Relaxed surfaces of TcRe3C2 (P63/mmc)

Miller indices refer to the conventional cell with roughly a = 5.7 Å, c = 9.8 Å. A slab's termination, or an adsorbate's site, needn't be the most stable one. Unless it was free, the lattice is the bulk crystal's, which may come from another functional.

A (10-10) slab with ReTc3 beyond the crystal's formula (C34Re52Tc20), relaxed in r2SCAN:
106
Lattice="5.6825 0 0 0 19.6566 0 0 0 27.6529" pbc="T T F"
C 1.444 2.49 7.509
Tc 2.922 1.145 8.207
Re 5.641 1.203 8.232
Tc 2.925 3.819 8.228
Re 5.639 3.762 8.252
Re 2.833 18.675 9.726
Tc 5.682 18.683 9.713
C 2.862 2.471 9.796
C 5.674 2.471 9.839
Tc 0 5.908 9.767
Re 2.833 5.916 9.781
Re 2.841 8.726 9.85
Tc 5.682 8.728 9.831
Re 2.839 15.839 9.794
Tc 5.681 15.835 9.777
C 2.839 12.274 9.908
C 5.68 12.275 9.897
C 1.417 17.232 10.382
C 4.255 17.244 10.385
C 1.417 7.345 10.459
C 4.256 7.332 10.46
Re 1.42 10.901 10.534
Re 4.258 10.903 10.533
Re 1.422 13.646 10.506
Re 4.257 13.646 10.507
Re 1.431 1.084 10.598
Re 4.256 1.085 10.61
Re 1.43 3.856 10.623
Re 4.257 3.852 10.634
Re 1.424 15.821 12.095
Re 4.255 15.817 12.094
Re 1.421 18.604 12.138
Re 4.259 18.599 12.135
Re 1.421 5.972 12.202
Re 4.261 5.976 12.199
Re 1.424 8.749 12.162
Re 4.259 8.751 12.16
C 1.427 12.281 12.197
C 4.254 12.283 12.197
C 1.434 2.464 12.255
C 4.253 2.462 12.27
C 2.839 17.207 12.926
C 5.682 17.202 12.937
Tc 0.001 1.079 13.049
Re 2.842 1.068 13.049
C 0 7.371 13.016
C 2.842 7.366 13.002
Re 2.842 10.887 12.987
Tc 5.681 10.897 12.99
Re 2.84 13.681 12.963
Tc 5.681 13.671 12.965
Tc 0.002 3.839 13.074
Re 2.842 3.851 13.073
C 2.841 12.285 14.636
Tc 2.839 15.818 14.579
Re 5.681 15.806 14.58
Tc 2.84 18.577 14.604
Re 5.682 18.589 14.604
C 0.002 2.45 14.726
C 2.842 2.455 14.716
Re 0.001 5.975 14.69
Tc 2.843 5.986 14.688
Re 0 8.77 14.666
Tc 2.843 8.76 14.662
C 0 12.291 14.65
C 1.407 17.193 15.398
C 4.271 17.194 15.383
Re 1.42 1.053 15.515
Re 4.265 1.058 15.518
C 1.415 7.376 15.456
C 4.27 7.374 15.456
Re 1.417 10.908 15.491
Re 4.265 10.905 15.493
Re 1.42 13.685 15.451
Re 4.263 13.68 15.454
Re 1.417 3.836 15.558
Re 4.268 3.84 15.559
Re 1.411 15.801 17.029
Re 4.267 15.805 17.019
Re 4.267 18.571 17.043
Re 1.42 6.011 17.147
Re 4.267 6.01 17.145
Re 1.421 8.755 17.119
Re 4.266 8.754 17.12
Re 1.41 18.573 17.054
C 1.424 12.312 17.194
C 4.268 12.324 17.193
C 1.424 2.425 17.271
C 4.269 2.413 17.268
C 0.002 7.383 17.745
C 2.843 7.381 17.756
Re 0.001 10.931 17.803
Tc 2.842 10.928 17.822
C 2.849 17.185 17.814
Re 0.008 0.982 17.926
Tc 2.842 0.974 17.94
Re 0.002 3.817 17.858
Tc 2.842 3.821 17.876
Re 0.008 13.74 17.872
Tc 2.841 13.748 17.886
C 5.662 17.185 17.856
Tc 5.599 15.837 19.425
Re 2.885 15.895 19.401
Re 2.882 18.454 19.421
Tc 5.602 18.512 19.445
C 1.398 17.167 20.144

A (10-10) slab with Tc2 beyond the crystal's formula (C16Re24Tc10), relaxed in r2SCAN:
50
Lattice="5.6825 0 0 0 9.8283 0 0 0 26.0027" pbc="T T F"
Tc 2.841 0.953 7.562
C 2.841 2.385 8.931
Tc 0 8.757 8.941
Tc 0 5.975 9.031
Re 2.841 5.99 9.026
Re 2.841 8.828 8.988
C 0 2.496 9.072
C 1.421 7.401 9.6
C 4.262 7.401 9.6
Re 1.424 3.843 9.699
Re 4.258 3.843 9.699
Re 1.39 1.102 9.764
Re 4.292 1.102 9.764
Re 1.424 5.981 11.326
Re 4.259 5.981 11.326
Re 1.41 8.762 11.339
Re 4.272 8.762 11.339
C 1.422 2.455 11.395
C 4.26 2.455 11.395
C 2.841 7.365 12.148
Tc 0 1.074 12.217
Re 2.841 1.065 12.179
Tc 0 3.847 12.17
Re 2.841 3.849 12.159
C 0 7.368 12.17
C 2.841 2.461 13.832
Re 0 5.979 13.843
Tc 2.841 5.982 13.833
Re 0 8.763 13.824
Tc 2.841 8.755 13.785
C 0 2.463 13.855
C 1.419 7.373 14.607
C 4.263 7.373 14.607
Re 1.431 1.067 14.664
Re 4.251 1.067 14.664
Re 1.417 3.848 14.677
Re 4.265 3.848 14.677
Re 1.451 8.726 16.239
Re 4.232 8.726 16.239
Re 1.417 5.985 16.303
Re 4.266 5.985 16.303
C 1.42 2.427 16.403
C 4.262 2.427 16.403
C 2.841 7.332 16.931
Re 0 1 17.015
Re 0 3.838 16.977
Tc 2.841 3.854 16.972
Tc 2.841 1.071 17.062
C 0 7.443 17.072
Tc 0 8.876 18.441
